Relaxed structures: F-43m LiAlGe(110) on Fd-3m Ge(110)

1 cell of LiAlGe(110) on 1 of Ge(110), with [1-10] along [1-10]; the film is strained by −4.9% and −4.9% in the plane and +1.8% along its normal. The learned potential PET-MAD placed the film on the substrate, for up to three pairs of terminations. DFT then relaxed up to 6 Å on each side of the interface, with the rest of the substrate held and the rest of the film rigid, and the same atoms of each slab alone.

The interface (11 Al, 33 Ge, 2 H and 11 Li atoms), relaxed in r2SCAN+rVV10:
57
Lattice="4.0008 0 0 0 5.658 0 0 0 60.48" pbc="T T F"
H 0.011 1.942 7.694
H 2.002 5.136 7.691
Ge 0.004 2.852 8.936
Ge 2.004 4.229 8.936
Ge 2.004 0.001 10.908
Ge 0.004 1.418 10.907
Ge 0.002 2.829 12.91
Ge 2.003 4.246 12.91
Ge 2 0 14.911
Ge 0 1.415 14.911
Ge 0 2.829 16.911
Ge 2 4.244 16.911
Ge 2 0 18.912
Ge 0 1.415 18.912
Ge 0 2.829 20.912
Ge 2 4.244 20.912
Ge 2 0 22.912
Ge 0 1.415 22.912
Ge 0 2.824 24.917
Ge 2.001 4.235 24.904
Ge 2.001 0.005 26.888
Ge 0 1.408 26.918
Ge 0.001 2.859 28.889
Ge 2.001 4.313 28.908
Al 2.002 0.059 30.982
Ge 0.002 1.471 30.975
Li 2.002 2.938 31.065
Al 0.003 2.923 33.13
Li 0.003 0.161 33.164
Ge 2.003 4.373 33.156
Al 2.003 0.106 35.297
Ge 0.003 1.546 35.291
Li 2.003 3.002 35.295
Li 0.002 0.168 37.44
Al 0.004 2.936 37.44
Ge 2.004 4.378 37.441
Al 2.004 0.107 39.583
Ge 0.003 1.549 39.584
Li 2.002 2.997 39.583
Li 0.002 0.168 41.726
Al 0.004 2.936 41.726
Ge 2.004 4.378 41.727
Al 2.004 0.107 43.869
Ge 0.003 1.549 43.87
Li 2.002 2.997 43.869
Li 0.002 0.168 46.012
Al 0.004 2.936 46.012
Ge 2.004 4.378 46.013
Al 2.003 0.112 48.149
Ge 0.003 1.563 48.142
Li 2.003 3.01 48.163
Li 4 0.145 50.247
Ge 2.002 4.347 50.298
Al 0.001 2.871 50.382
Al 1.999 0.517 51.983
Ge 0.001 1.657 52.621
Li 2.001 3.25 52.823

The strained slab of F-43m LiAlGe(110) alone (11 Al, 11 Ge and 11 Li atoms), relaxed in r2SCAN+rVV10:
33
Lattice="4.0008 0 0 0 5.658 0 0 0 35.84" pbc="T T F"
Li 2.006 3.25 6.787
Ge 0.005 1.649 6.974
Al 2.006 0.5 7.627
Al 0.005 2.875 9.257
Ge 2.006 4.333 9.318
Li 0.005 0.132 9.417
Al 2.006 0.107 11.502
Ge 0.006 1.552 11.486
Li 2.006 3.009 11.486
Li 0.005 0.158 13.638
Al 0.006 2.925 13.638
Ge 2.006 4.368 13.64
Al 2.007 0.096 15.781
Ge 0.006 1.539 15.783
Li 2.005 2.987 15.781
Li 0.005 0.158 17.924
Al 0.006 2.925 17.924
Ge 2.006 4.368 17.926
Al 2.007 0.096 20.067
Ge 0.006 1.539 20.069
Li 2.005 2.987 20.067
Li 0.005 0.158 22.21
Al 0.006 2.925 22.21
Ge 2.006 4.368 22.212
Al 2.006 0.102 24.347
Ge 0.006 1.552 24.341
Li 2.006 3 24.361
Li 0.002 0.134 26.445
Ge 2.005 4.337 26.497
Al 0.004 2.861 26.58
Al 2.002 0.506 28.181
Ge 0.004 1.646 28.82
Li 2.004 3.24 29.022
